Relaxed structures from a DFT study of interstitial O in a stack of monoclinic HfO2(010) between TiN(001) electrodes

They can include metastable forms and reference structures, such as a clean host or a free molecule. Learned potentials proposed many of the starting structures, and made any amorphous part.

A periodic cell (Hf56N60O113Ti60), relaxed in HSE06:
289
Lattice="10.59 0 0 3.6134 10.0883 0 0.1023 0.1834 29.9502" pbc="T T T"
N 10.059 4.442 0.04
Ti 3.907 5.792 0.028
Ti 10.384 6.541 0.015
Ti 8.657 9.048 0.036
N 9.411 0.202 0.102
Ti 7.366 0.627 0.078
N 5.298 1.048 0.101
Ti 3.297 1.324 0.06
Ti 9.676 2.316 0.117
Ti 5.715 3.142 0.095
Ti 1.468 4.094 0.113
Ti 8.03 4.859 0.069
N 5.954 5.265 0.079
N 12.413 6.116 0.06
Ti 6.272 7.371 0.077
N 10.709 8.617 0.103
N 6.574 9.445 0.054
Ti 4.465 9.777 0.103
Ti 12.692 8.202 0.22
N 3.261 1.462 2.103
Ti 1.21 1.884 2.119
N 9.739 2.323 2.138
N 5.631 3.155 2.135
Ti 3.578 3.589 2.097
N 1.519 3.982 2.134
Ti 10.064 4.437 2.144
N 7.998 4.841 2.128
Ti 5.947 5.263 2.144
N 3.893 5.669 2.119
N 10.366 6.517 2.138
Ti 8.302 6.934 2.146
N 6.269 7.342 2.136
Ti 4.234 7.752 2.119
N 8.614 9.034 2.14
N 4.504 9.868 2.138
Ti 9.42 0.238 2.18
N 7.368 0.633 2.151
Ti 5.3 1.038 2.18
Ti 7.685 2.752 2.154
Ti 12.414 6.06 2.167
N 12.731 8.192 2.157
Ti 10.633 8.606 2.207
Ti 6.591 9.433 2.167
N 9.421 0.199 4.238
Ti 3.254 1.473 4.234
N 1.201 1.878 4.212
Ti 9.733 2.298 4.218
Ti 5.628 3.158 4.233
N 3.572 3.56 4.223
Ti 1.516 3.992 4.209
N 5.94 5.242 4.242
N 4.196 7.758 4.238
Ti 12.733 8.181 4.237
N 6.559 9.443 4.247
Ti 4.485 9.851 4.237
Ti 7.382 0.632 4.265
N 5.313 1.042 4.256
N 7.683 2.723 4.255
N 10.048 4.405 4.253
Ti 7.993 4.823 4.258
Ti 3.888 5.653 4.274
N 12.421 6.081 4.253
Ti 10.367 6.498 4.297
N 8.309 6.925 4.253
Ti 6.244 7.327 4.253
N 10.675 8.611 4.252
Ti 8.628 9.02 4.262
Ti 9.433 0.201 6.315
Ti 5.312 1.039 6.331
N 3.256 1.45 6.339
Ti 1.213 1.882 6.285
N 9.726 2.291 6.327
Ti 7.662 2.725 6.333
Ti 3.56 3.526 6.332
N 1.514 3.97 6.34
N 10.363 6.495 6.343
N 6.247 7.327 6.346
Ti 4.208 7.744 6.329
N 12.734 8.175 6.341
Ti 10.654 8.6 6.311
Ti 6.556 9.437 6.339
N 4.504 9.852 6.318
N 7.369 0.619 6.373
N 5.615 3.136 6.382
Ti 10.036 4.374 6.369
N 7.986 4.812 6.367
Ti 5.949 5.227 6.363
N 3.882 5.639 6.352
Ti 12.406 6.071 6.352
Ti 8.314 6.925 6.384
N 8.616 9.027 6.356
Ti 10.426 6.546 8.34
Ti 3.233 1.481 8.393
N 1.199 1.871 8.361
Ti 9.743 2.201 8.385
N 7.662 2.721 8.408
Ti 1.533 3.887 8.395
Ti 7.906 4.749 8.416
Ti 3.888 5.594 8.393
Ti 6.2 7.294 8.387
N 4.207 7.734 8.386
Ti 12.752 8.252 8.416
N 10.666 8.595 8.397
Ti 8.66 9.102 8.384
Ti 4.452 9.88 8.355
N 9.425 0.187 8.498
Ti 7.399 0.592 8.461
N 5.332 1.026 8.512
Ti 5.582 3.095 8.514
N 3.533 3.505 8.46
N 10.026 4.363 8.516
N 12.429 6.091 8.501
N 8.358 6.941 8.507
N 6.534 9.418 8.498
N 5.92 5.216 8.573
O 9.769 2.194 10.399
O 4.429 9.908 10.422
O 7.513 0.464 10.523
O 3.29 1.314 10.491
O 12.036 4.109 10.5
O 8.005 5.019 10.523
O 3.752 5.326 10.489
O 6.478 7.293 10.493
O 12.741 8.252 10.452
O 8.463 9.113 10.509
O 5.349 3.095 10.637
O 10.449 6.319 10.561
Hf 9.922 4.125 10.727
Hf 8.53 7.056 10.713
Hf 6.317 9.439 10.746
Hf 12.544 6.319 10.826
Hf 9.528 0.198 11.076
Hf 5.748 0.995 11.342
Hf 3.235 3.207 11.316
Hf 5.706 5.333 11.295
O 4.985 6.843 12.371
O 6.823 1.865 12.728
O 4.3 4.301 12.749
O 9.662 1.44 12.85
O 4.186 1.743 12.815
O 9.728 4.231 12.771
O 12.535 6.154 12.794
O 8.611 6.835 12.792
O 6.146 9.415 12.791
O 1.917 3.218 12.907
O 6.763 4.651 12.914
O 13.652 9.062 12.874
O 9.18 9.579 12.919
Hf 4.696 8.111 13.746
Hf 5.659 2.995 13.799
Hf 10.82 2.884 13.855
Hf 9.832 8.023 13.973
Hf 8.296 5.137 14.125
Hf 3.872 0.211 14.183
Hf 2.89 5.08 14.18
Hf 9.256 0.17 14.374
O 4.487 6.313 14.889
O 9.9 6.274 14.98
O 10.818 1.236 15.088
O 5.44 1.298 15.089
O 11.313 8.938 15.086
O 6.874 3.826 15.339
O 9.491 3.795 15.341
O 1.509 3.864 15.321
O 6.03 8.885 15.29
O 4.196 3.812 15.383
O 8.636 8.828 15.354
O 3.401 8.876 15.469
O 2.857 1.263 15.635
O 7.265 6.305 15.571
O 8.162 1.274 15.723
O 12.591 6.273 15.697
Hf 5.56 5.253 16.29
Hf 6.483 0.238 16.399
Hf 10.909 5.215 16.398
Hf 1.246 0.125 16.466
Hf 2.935 2.941 16.831
Hf 8.2 2.985 16.85
Hf 7.342 7.933 16.82
Hf 12.697 7.925 16.858
O 5.622 6.931 17.484
O 10.938 6.943 17.511
O 1.258 1.861 17.571
O 6.539 1.875 17.592
O 4.351 4.332 17.886
O 9.641 4.323 17.882
O 3.537 9.358 17.944
O 8.818 9.363 17.865
O 11.479 9.353 17.912
O 1.699 4.327 17.957
O 6.985 4.346 17.966
O 6.187 9.345 17.96
O 3.88 1.877 18.302
O 9.153 1.883 18.317
O 2.998 6.91 18.336
O 8.291 6.909 18.304
Hf 10.869 2.933 18.986
Hf 5.578 2.966 18.998
Hf 4.731 7.96 19.019
Hf 10.011 7.982 18.978
Hf 3.847 0.157 19.419
Hf 9.118 0.156 19.41
Hf 2.993 5.166 19.435
Hf 8.274 5.17 19.435
O 5.545 1.223 20.144
O 10.826 1.211 20.105
O 4.711 6.227 20.109
O 9.998 6.248 20.108
O 1.566 3.796 20.471
O 6.865 3.787 20.492
O 5.998 8.856 20.462
O 11.289 8.854 20.462
O 4.212 3.804 20.584
O 9.496 3.792 20.555
O 3.35 8.847 20.553
O 8.652 8.858 20.557
O 2.901 1.192 20.903
O 7.324 6.241 20.885
O 12.661 6.24 20.923
O 8.195 1.188 20.954
Hf 1.153 0.187 21.569
Hf 6.466 0.163 21.601
Hf 5.645 5.172 21.599
Hf 10.926 5.18 21.563
Hf 2.929 2.88 22.044
Hf 7.347 7.948 21.986
Hf 12.657 7.97 22.002
Hf 8.261 2.887 22.096
O 1.202 1.887 22.704
O 5.621 6.909 22.712
O 10.967 6.863 22.744
O 6.515 1.818 22.842
O 9.649 4.358 23.037
O 3.476 9.418 23.044
O 1.782 4.281 23.117
O 4.359 4.298 23.126
O 6.975 4.268 23.115
O 11.435 9.322 23.113
O 6.154 9.361 23.078
O 8.764 9.363 23.104
O 8.286 6.88 23.435
O 3.784 1.85 23.609
O 9.306 1.852 23.56
O 2.993 6.98 23.566
Hf 4.729 8.129 24.138
Hf 10.915 3.058 24.21
Hf 9.965 7.919 24.165
Hf 5.502 2.909 24.272
Hf 3.042 5.241 24.55
Hf 8.199 5.167 24.601
Hf 7.384 10.088 24.622
Hf 12.629 10.126 24.642
O 5.225 1.255 25.544
O 11.916 4.847 25.498
O 4.723 6.595 25.549
O 9.404 3.797 25.646
O 6.832 3.909 25.623
O 9.639 6.363 25.599
O 8.585 8.733 25.615
O 11.168 8.898 25.568
O 5.89 9.067 25.621
O 0.955 1.907 25.684
O 3.327 8.903 25.676
O 7.995 1.344 25.801
O 4.186 4.004 25.757
Hf 10.017 10.144 26.644
Hf 6.032 5.416 26.915
Hf 10.559 4.861 27.04
Hf 7.925 2.859 27.241
Hf 8.495 7.254 27.241
Hf 4.615 8.158 27.174
Hf 1.161 1.825 27.673
Hf 3.725 3.738 27.805
O 8.114 5.052 27.768
O 6.44 7.343 27.779
O 3.189 1.81 27.868
O 9.879 2.791 27.922
O 5.839 3.51 27.928
O 1.645 4.017 27.926
O 4.142 5.901 27.895
O 10.374 6.625 27.97
O 8.926 9.131 28.017
O 4.506 9.974 27.975
O 7.332 1.072 28.093
N 4.274 7.966 29.819
N 1.282 2.032 29.933
N 7.803 2.946 29.934
N 3.688 3.767 29.925
N 8.419 7.122 29.922

A periodic cell (Hf56N60O113Ti60, net moment 1 μB), relaxed in HSE06:
289
Lattice="10.59 0 0 3.6134 10.0883 0 0.1023 0.1834 29.9502" pbc="T T T"
Ti 3.297 1.335 0.048
N 10.056 4.46 0.033
Ti 3.901 5.815 0.02
Ti 10.38 6.559 0.011
Ti 8.654 9.064 0.037
N 9.408 0.22 0.102
Ti 7.367 0.636 0.07
N 5.291 1.065 0.102
Ti 9.668 2.34 0.115
Ti 5.715 3.168 0.097
Ti 12.057 4.112 0.109
Ti 8.03 4.88 0.06
N 5.952 5.285 0.073
N 12.412 6.136 0.059
Ti 6.272 7.383 0.076
N 10.707 8.637 0.097
N 6.571 9.464 0.053
Ti 4.462 9.796 0.104
Ti 12.689 8.224 0.218
N 7.365 0.656 2.142
N 3.259 1.484 2.09
Ti 1.21 1.905 2.121
N 9.74 2.345 2.133
Ti 7.685 2.774 2.148
N 5.629 3.177 2.121
Ti 3.57 3.616 2.095
N 1.517 4.002 2.131
Ti 10.066 4.46 2.136
N 7.997 4.862 2.125
Ti 5.945 5.284 2.143
N 3.892 5.691 2.115
N 10.365 6.538 2.137
Ti 8.302 6.955 2.143
N 6.268 7.362 2.135
Ti 4.232 7.774 2.119
N 8.612 9.054 2.141
N 4.502 9.89 2.137
Ti 9.418 0.26 2.186
Ti 5.301 1.059 2.183
Ti 12.414 6.08 2.167
N 12.729 8.214 2.154
Ti 10.631 8.625 2.202
Ti 6.587 9.45 2.165
N 9.419 0.223 4.235
N 5.314 1.067 4.247
Ti 3.252 1.494 4.236
N 1.199 1.902 4.205
Ti 9.731 2.325 4.21
Ti 5.632 3.188 4.19
N 3.575 3.583 4.217
Ti 1.511 4.02 4.206
N 10.049 4.43 4.25
N 5.942 5.266 4.24
N 12.421 6.107 4.249
Ti 6.248 7.351 4.246
N 4.195 7.782 4.235
Ti 12.727 8.205 4.235
N 6.56 9.466 4.244
Ti 4.484 9.871 4.232
Ti 7.383 0.655 4.262
N 7.681 2.751 4.25
Ti 7.999 4.852 4.268
Ti 3.888 5.68 4.275
Ti 10.365 6.524 4.293
N 8.31 6.95 4.253
N 10.675 8.636 4.252
Ti 8.632 9.034 4.254
Ti 9.439 0.226 6.296
Ti 5.308 1.091 6.302
N 3.257 1.477 6.329
Ti 1.22 1.908 6.27
N 9.724 2.316 6.327
Ti 7.647 2.761 6.331
Ti 3.577 3.55 6.32
N 1.519 3.996 6.333
Ti 12.407 6.095 6.344
N 10.364 6.522 6.346
Ti 4.215 7.77 6.324
N 12.736 8.201 6.339
Ti 10.654 8.633 6.315
Ti 6.564 9.462 6.337
N 4.507 9.876 6.319
N 7.372 0.647 6.369
N 5.614 3.168 6.376
Ti 10.032 4.396 6.368
N 7.986 4.838 6.362
Ti 5.95 5.239 6.352
N 3.885 5.667 6.353
Ti 8.313 6.943 6.387
N 6.251 7.351 6.354
N 8.62 9.06 6.361
N 1.195 1.897 8.333
Ti 10.429 6.57 8.345
N 5.324 1.064 8.442
Ti 3.239 1.503 8.386
Ti 9.763 2.216 8.392
N 7.649 2.751 8.402
N 3.533 3.538 8.439
Ti 1.513 3.928 8.381
Ti 7.923 4.774 8.41
Ti 3.882 5.634 8.396
Ti 6.208 7.346 8.401
N 4.212 7.76 8.379
Ti 12.755 8.273 8.416
N 10.67 8.626 8.397
Ti 8.668 9.132 8.376
Ti 4.475 9.891 8.364
N 9.436 0.206 8.458
Ti 7.375 0.657 8.47
N 10.028 4.381 8.514
N 5.925 5.256 8.542
N 12.426 6.119 8.492
N 8.363 6.977 8.518
N 6.562 9.438 8.521
Ti 5.58 3.121 8.658
O 7.58 0.55 10.444
O 3.157 1.376 10.403
O 9.799 2.199 10.381
O 12.756 8.257 10.431
O 4.452 9.896 10.411
O 12.044 4.154 10.488
O 8.007 5.026 10.533
O 3.742 5.4 10.475
O 10.443 6.324 10.549
O 6.475 7.326 10.506
O 5.332 3.3 10.568
Hf 9.93 4.122 10.748
Hf 8.522 7.056 10.735
O 8.528 9.134 10.682
Hf 6.363 9.52 10.788
Hf 12.542 6.332 10.858
Hf 9.557 0.164 11.101
Hf 3.207 3.186 11.265
Hf 5.709 5.334 11.28
Hf 6.173 0.534 11.854
O 4.952 6.765 12.427
O 4.403 1.477 12.736
O 1.833 2.796 12.729
O 9.599 1.365 12.817
O 4.21 4.173 12.791
O 9.726 4.196 12.772
O 12.534 6.05 12.807
O 8.634 6.888 12.803
O 11.039 9.318 12.847
O 6.196 9.352 12.819
O 6.983 1.935 12.896
O 6.726 4.667 12.937
O 13.811 9.043 12.86
Hf 10.808 2.761 13.809
Hf 5.635 2.982 13.815
Hf 4.733 8.092 13.767
Hf 9.911 8.029 13.967
Hf 8.305 5.125 14.129
Hf 3.789 0.194 14.277
Hf 2.953 5.141 14.258
Hf 12.706 10.095 14.281
O 9.947 6.255 14.938
O 10.721 1.143 15.043
O 4.513 6.299 14.954
O 5.404 1.262 15.103
O 1.527 3.849 15.229
O 6.87 3.807 15.342
O 9.481 3.779 15.346
O 8.606 8.839 15.318
O 5.993 8.885 15.341
O 4.211 3.792 15.418
O 3.332 8.808 15.448
O 11.266 8.821 15.386
O 2.778 1.277 15.632
O 7.288 6.288 15.593
O 8.135 1.211 15.711
O 12.596 6.249 15.747
Hf 5.593 5.216 16.341
Hf 6.457 0.205 16.439
Hf 10.903 5.182 16.375
Hf 1.142 0.118 16.452
Hf 2.909 2.932 16.843
Hf 8.2 2.933 16.827
Hf 7.329 7.929 16.832
Hf 12.639 7.935 16.881
O 1.205 1.859 17.55
O 5.63 6.908 17.512
O 10.908 6.889 17.546
O 6.524 1.86 17.602
O 1.69 4.302 17.944
O 4.34 4.318 17.912
O 9.628 4.298 17.883
O 3.489 9.343 17.941
O 8.777 9.331 17.87
O 6.975 4.321 17.96
O 6.143 9.34 17.969
O 11.426 9.337 18.009
O 3.852 1.857 18.298
O 9.13 1.859 18.327
O 8.269 6.891 18.322
O 2.978 6.899 18.367
Hf 5.562 2.943 19.007
Hf 10.844 2.92 18.988
Hf 4.706 7.947 19.018
Hf 9.991 7.952 18.998
Hf 3.811 0.134 19.42
Hf 9.09 0.142 19.439
Hf 8.259 5.147 19.431
Hf 2.977 5.161 19.438
O 5.52 1.203 20.148
O 10.812 1.199 20.111
O 4.696 6.216 20.12
O 9.975 6.227 20.13
O 1.547 3.788 20.469
O 6.847 3.77 20.494
O 5.973 8.84 20.473
O 11.261 8.827 20.516
O 4.196 3.789 20.594
O 9.477 3.772 20.566
O 3.329 8.838 20.565
O 8.624 8.844 20.564
O 2.88 1.18 20.907
O 7.31 6.221 20.893
O 12.647 6.224 20.945
O 8.17 1.175 20.971
Hf 1.133 0.176 21.575
Hf 6.438 0.15 21.61
Hf 5.628 5.16 21.6
Hf 10.911 5.166 21.572
Hf 2.912 2.869 22.043
Hf 7.327 7.932 21.987
Hf 12.634 7.959 22.012
Hf 8.242 2.878 22.103
O 1.183 1.877 22.711
O 5.603 6.896 22.72
O 10.954 6.846 22.766
O 6.495 1.811 22.851
O 9.631 4.349 23.048
O 1.766 4.268 23.123
O 4.342 4.291 23.131
O 6.96 4.259 23.122
O 11.416 9.313 23.136
O 3.458 9.411 23.055
O 6.139 9.351 23.084
O 8.747 9.356 23.111
O 8.273 6.877 23.444
O 3.77 1.845 23.611
O 9.29 1.844 23.569
O 2.979 6.976 23.585
Hf 4.716 8.121 24.141
Hf 10.899 3.049 24.213
Hf 9.955 7.917 24.173
Hf 5.488 2.907 24.275
Hf 3.022 5.231 24.548
Hf 8.187 5.165 24.602
Hf 7.371 10.085 24.62
Hf 12.613 10.12 24.648
O 5.207 1.256 25.549
O 11.897 4.842 25.5
O 6.817 3.917 25.629
O 9.627 6.361 25.606
O 4.725 6.597 25.559
O 8.573 8.734 25.622
O 11.154 8.895 25.586
O 5.876 9.07 25.628
O 0.949 1.905 25.689
O 9.388 3.795 25.655
O 3.315 8.9 25.687
O 7.979 1.347 25.806
O 4.169 4.006 25.761
Hf 10.004 10.151 26.647
Hf 6.026 5.429 26.918
Hf 10.545 4.871 27.042
Hf 7.917 2.868 27.238
Hf 8.487 7.263 27.242
Hf 4.612 8.174 27.17
Hf 1.154 1.838 27.672
Hf 3.717 3.753 27.803
O 8.113 5.061 27.774
O 6.436 7.354 27.786
O 3.183 1.822 27.88
O 9.873 2.798 27.927
O 5.831 3.523 27.931
O 1.638 4.03 27.927
O 4.133 5.914 27.902
O 10.37 6.64 27.971
O 8.914 9.143 28.022
O 4.498 9.989 27.98
O 7.32 1.085 28.098
N 4.271 7.985 29.823
N 1.281 2.05 29.938
N 7.8 2.964 29.932
N 3.684 3.787 29.925
N 8.417 7.138 29.921

A periodic cell (Hf56N60O112Ti60), relaxed in HSE06:
288
Lattice="10.59 0 0 3.6134 10.0883 0 0.1023 0.1834 29.9502" pbc="T T T"
N 10.036 4.472 0.039
Ti 3.877 5.821 0.039
Ti 10.361 6.569 0.025
Ti 8.632 9.079 0.045
N 9.387 0.233 0.101
Ti 7.341 0.656 0.087
N 5.275 1.082 0.1
Ti 3.271 1.361 0.069
Ti 9.655 2.351 0.122
Ti 5.691 3.166 0.097
Ti 12.034 4.125 0.115
Ti 8.012 4.891 0.075
N 5.929 5.296 0.089
N 12.391 6.149 0.061
Ti 6.253 7.407 0.078
N 10.683 8.653 0.102
N 6.551 9.474 0.058
Ti 4.445 9.801 0.109
Ti 12.664 8.236 0.22
N 3.235 1.499 2.116
Ti 1.186 1.923 2.124
N 9.711 2.362 2.14
N 5.603 3.192 2.144
Ti 3.555 3.626 2.093
N 1.492 4.02 2.139
Ti 10.034 4.474 2.147
N 7.969 4.878 2.132
Ti 5.919 5.298 2.143
N 3.864 5.705 2.127
N 10.339 6.554 2.14
Ti 8.276 6.973 2.137
N 6.241 7.379 2.139
Ti 4.205 7.785 2.116
N 8.585 9.075 2.148
N 4.478 9.905 2.142
Ti 9.394 0.281 2.174
N 7.341 0.671 2.156
Ti 5.271 1.077 2.169
Ti 7.652 2.788 2.163
Ti 12.385 6.094 2.169
N 12.704 8.23 2.155
Ti 10.608 8.647 2.211
Ti 6.565 9.476 2.167
N 9.392 0.245 4.237
Ti 3.228 1.513 4.248
N 1.171 1.925 4.215
Ti 9.704 2.337 4.217
N 3.537 3.608 4.229
Ti 1.49 4.034 4.214
N 5.907 5.288 4.242
N 4.166 7.803 4.242
Ti 12.71 8.235 4.232
Ti 4.467 9.896 4.235
Ti 7.337 0.682 4.272
N 5.282 1.087 4.268
N 7.65 2.77 4.252
Ti 5.587 3.201 4.258
N 10.016 4.451 4.252
Ti 7.956 4.869 4.262
Ti 3.861 5.699 4.275
N 12.389 6.129 4.256
Ti 10.329 6.549 4.288
N 8.278 6.97 4.257
Ti 6.214 7.377 4.264
N 10.645 8.656 4.254
Ti 8.588 9.069 4.263
N 6.528 9.487 4.256
Ti 9.394 0.248 6.326
N 3.215 1.505 6.337
Ti 1.171 1.931 6.285
N 9.693 2.345 6.323
Ti 7.638 2.78 6.324
N 1.476 4.025 6.329
N 10.326 6.549 6.34
N 6.212 7.386 6.349
Ti 4.169 7.802 6.334
N 12.7 8.23 6.337
Ti 10.628 8.641 6.306
N 8.582 9.07 6.341
N 4.467 9.907 6.321
N 7.335 0.67 6.353
Ti 5.271 1.061 6.393
N 5.578 3.188 6.362
Ti 3.507 3.592 6.356
Ti 10.012 4.438 6.368
N 7.951 4.872 6.357
Ti 5.906 5.295 6.375
N 3.845 5.701 6.354
Ti 12.37 6.135 6.356
Ti 8.287 6.995 6.412
Ti 6.519 9.489 6.358
Ti 10.389 6.592 8.349
Ti 7.413 0.655 8.393
Ti 3.151 1.555 8.361
N 1.158 1.931 8.371
Ti 9.706 2.263 8.385
N 7.628 2.786 8.391
Ti 5.553 3.235 8.416
Ti 1.479 3.968 8.37
Ti 7.882 4.82 8.39
Ti 3.847 5.655 8.396
Ti 6.151 7.33 8.391
N 4.164 7.799 8.393
Ti 12.709 8.308 8.406
N 10.634 8.655 8.407
Ti 8.636 9.105 8.371
Ti 4.386 9.946 8.369
N 9.386 0.242 8.508
N 3.477 3.566 8.514
N 9.982 4.427 8.522
N 12.394 6.151 8.525
N 8.319 6.993 8.528
N 6.501 9.482 8.534
N 5.297 1.101 8.563
N 5.88 5.283 8.609
O 9.718 2.234 10.429
O 7.426 0.689 10.527
O 3.279 1.374 10.511
O 11.969 4.224 10.515
O 6.42 7.359 10.506
O 12.694 8.315 10.466
O 4.354 9.986 10.456
O 5.319 3.197 10.633
O 7.938 5.081 10.575
O 3.737 5.409 10.558
O 10.405 6.376 10.586
Hf 5.516 1.103 10.714
Hf 9.867 4.161 10.709
Hf 8.494 7.126 10.694
O 8.451 9.192 10.663
Hf 6.215 9.482 10.721
Hf 12.495 6.395 10.825
Hf 9.389 0.214 11.125
Hf 3.082 3.3 11.19
Hf 5.763 5.294 11.203
O 5.191 6.64 12.532
O 1.789 2.658 12.634
O 4.864 1.367 12.737
O 4.091 4.068 12.833
O 9.729 4.183 12.767
O 12.544 6.113 12.823
O 8.668 6.912 12.814
O 6.314 9.369 12.804
O 9.391 1.373 12.885
O 6.762 4.349 12.872
O 3.398 9.058 12.868
O 11.264 9.196 12.966
Hf 10.795 2.698 13.775
Hf 4.855 8.067 13.771
Hf 5.522 3.023 13.889
Hf 10.121 7.893 13.913
Hf 8.334 5.08 14.091
Hf 3.853 0.214 14.25
Hf 2.947 5.192 14.267
Hf 12.739 9.952 14.265
O 10.041 6.166 14.905
O 10.807 1.083 14.99
O 4.554 6.271 14.977
O 5.463 1.307 15.111
O 8.717 8.867 15.073
O 1.563 3.826 15.176
O 9.497 3.742 15.327
O 6.896 3.785 15.315
O 6.09 8.88 15.327
O 4.267 3.772 15.385
O 3.417 8.733 15.47
O 11.317 8.734 15.468
O 2.843 1.266 15.58
O 7.351 6.267 15.559
O 8.183 1.171 15.662
O 12.636 6.218 15.783
Hf 6.524 0.173 16.401
Hf 10.949 5.128 16.39
Hf 5.653 5.206 16.36
Hf 4.796 10.175 16.436
Hf 2.948 2.902 16.839
Hf 8.244 2.886 16.817
Hf 7.392 7.909 16.797
Hf 12.691 7.911 16.915
O 1.253 1.833 17.52
O 5.709 6.901 17.501
O 6.578 1.82 17.59
O 10.96 6.837 17.566
O 8.82 9.278 17.766
O 1.738 4.262 17.931
O 4.383 4.289 17.88
O 7.021 4.29 17.936
O 9.669 4.256 17.87
O 3.537 9.323 17.94
O 6.198 9.318 17.947
O 11.464 9.313 18.02
O 3.894 1.829 18.27
O 9.179 1.819 18.303
O 8.313 6.86 18.293
O 3.042 6.865 18.37
Hf 5.606 2.912 18.996
Hf 10.881 2.887 18.991
Hf 4.754 7.928 19.021
Hf 10.024 7.924 18.988
Hf 3.017 5.137 19.449
Hf 8.295 5.125 19.43
Hf 7.45 10.203 19.419
Hf 12.736 10.205 19.451
O 5.557 1.171 20.119
O 10.849 1.173 20.103
O 4.742 6.187 20.106
O 10.003 6.205 20.124
O 9.512 3.744 20.546
O 1.579 3.768 20.456
O 6.879 3.751 20.474
O 6.006 8.827 20.461
O 8.65 8.821 20.525
O 11.29 8.804 20.514
O 4.232 3.76 20.578
O 3.364 8.812 20.559
O 2.914 1.162 20.889
O 7.344 6.201 20.88
O 12.683 6.203 20.937
O 8.202 1.158 20.962
Hf 1.164 0.155 21.586
Hf 5.663 5.137 21.605
Hf 10.941 5.145 21.575
Hf 10.084 10.217 21.61
Hf 2.938 2.85 22.047
Hf 7.357 7.911 21.985
Hf 12.664 7.94 22.021
Hf 8.272 2.859 22.11
O 1.209 1.862 22.702
O 5.633 6.88 22.709
O 6.515 1.797 22.837
O 10.981 6.83 22.758
O 9.652 4.331 23.028
O 6.985 4.242 23.114
O 1.788 4.251 23.112
O 4.361 4.274 23.122
O 6.165 9.331 23.072
O 8.77 9.333 23.087
O 11.442 9.301 23.131
O 3.484 9.393 23.05
O 8.3 6.857 23.43
O 3.789 1.824 23.602
O 9.311 1.829 23.563
O 3.002 6.957 23.578
Hf 10.915 3.046 24.225
Hf 9.976 7.901 24.175
Hf 4.737 8.104 24.154
Hf 5.501 2.891 24.28
Hf 3.036 5.214 24.557
Hf 8.193 5.16 24.612
Hf 7.382 10.065 24.625
Hf 12.633 10.112 24.662
O 5.222 1.24 25.542
O 11.899 4.822 25.486
O 9.396 3.792 25.64
O 6.819 3.905 25.626
O 9.634 6.355 25.603
O 4.727 6.576 25.55
O 8.589 8.72 25.606
O 11.169 8.886 25.583
O 5.888 9.065 25.617
O 0.933 1.885 25.69
O 3.327 8.88 25.684
O 7.998 1.338 25.808
O 4.171 3.981 25.753
Hf 10.016 10.141 26.653
Hf 6.025 5.427 26.917
Hf 10.538 4.869 27.05
Hf 4.588 8.151 27.21
Hf 7.911 2.866 27.25
Hf 8.484 7.265 27.253
Hf 1.148 1.837 27.686
Hf 3.707 3.761 27.82
O 8.106 5.063 27.762
O 6.427 7.353 27.777
O 3.17 1.834 27.87
O 9.865 2.815 27.923
O 5.823 3.533 27.933
O 1.628 4.043 27.925
O 4.127 5.927 27.887
O 10.36 6.641 27.969
O 8.901 9.148 28.011
O 4.494 9.986 27.972
O 7.308 1.093 28.095
N 4.252 7.995 29.807
N 1.258 2.062 29.935
N 7.781 2.974 29.938
N 3.664 3.794 29.932
N 8.393 7.15 29.915
